Relaxed surfaces of Si7As5 (P2/m)

Miller indices refer to the conventional cell with roughly a = 21.3 Å, b = 3.7 Å, c = 14.6 Å, beta = 96.4°. A slab's termination, or an adsorbate's site, needn't be the most stable one. Unless it was free, the lattice is the bulk crystal's, which may come from another functional.

A (001) slab (20 As and 28 Si atoms), relaxed in r2SCAN:
48
Lattice="3.7001 0 0 0 21.3023 0 0 0 26.0607" pbc="T T F"
As 0 1.598 7.184
Si 1.85 11.728 7.18
As 0 15.253 7.242
As 1.85 19.54 7.273
As 0 8.378 7.964
Si 1.85 13.912 7.962
Si 1.85 0.447 8.136
As 1.85 4.741 8.147
Si 0 10.751 8.093
Si 0 18.949 8.665
Si 0 3.362 8.764
Si 0 16.674 9.189
Si 1.85 8.184 9.483
Si 1.85 5.954 10.206
Si 1.85 14.08 10.298
Si 1.85 0.087 10.446
Si 0 11.006 10.458
As 1.85 16.408 10.699
As 0 19.943 10.86
Si 0 3.163 11.125
As 1.85 9.751 11.311
As 0 13.148 11.452
As 0 5.498 11.663
Si 1.85 1.957 11.878
Si 1.85 1.321 14.183
As 0 19.082 14.398
As 0 11.432 14.609
As 1.85 14.83 14.75
Si 0 0.115 14.936
As 0 4.638 15.201
As 1.85 8.172 15.362
Si 1.85 3.191 15.615
Si 0 13.574 15.602
Si 1.85 10.501 15.763
Si 1.85 18.627 15.855
Si 1.85 16.396 16.578
Si 0 7.907 16.872
Si 0 21.219 17.296
Si 0 5.632 17.396
Si 1.85 2.831 17.925
As 1.85 19.839 17.914
Si 0 13.83 17.967
Si 1.85 10.669 18.099
As 0 16.203 18.097
As 1.85 5.041 18.788
As 0 9.327 18.819
As 0 1.68 18.876
Si 1.85 12.852 18.881

A (001) slab (20 As and 28 Si atoms), relaxed in r2SCAN:
48
Lattice="3.7001 0 0 0 21.3023 0 0 0 26.1294" pbc="T T F"
Si 1.85 20.882 7.095
As 0 17.403 7.163
As 0 9.838 7.427
As 1.85 13.167 7.595
Si 0 19.715 7.746
As 0 2.983 7.942
As 1.85 6.654 8.2
Si 1.85 1.524 8.37
Si 0 11.941 8.488
Si 1.85 8.972 8.649
Si 1.85 16.952 8.62
Si 1.85 14.745 9.379
Si 0 6.31 9.677
Si 0 4.011 10.132
Si 0 19.51 10.117
Si 1.85 1.226 10.691
As 1.85 18.128 10.714
Si 0 12.215 10.825
As 0 14.59 10.902
Si 1.85 9.055 11.008
As 1.85 3.439 11.546
As 0 0.041 11.588
As 0 7.68 11.67
Si 1.85 11.274 11.881
Si 1.85 11.667 14.248
As 0 1.598 14.541
As 0 15.262 14.459
As 1.85 19.502 14.583
Si 1.85 13.886 15.122
As 0 8.352 15.228
Si 0 10.727 15.305
Si 1.85 0.413 15.439
As 1.85 4.813 15.416
Si 0 3.431 16.012
Si 0 18.93 15.997
Si 0 16.632 16.452
Si 1.85 8.197 16.75
Si 1.85 5.989 17.51
Si 1.85 13.969 17.48
Si 0 11 17.641
Si 1.85 0.115 17.759
As 1.85 16.288 17.93
As 0 19.958 18.188
Si 0 3.226 18.383
As 1.85 9.774 18.535
As 0 13.104 18.703
Si 1.85 2.059 19.034
As 0 5.538 18.966
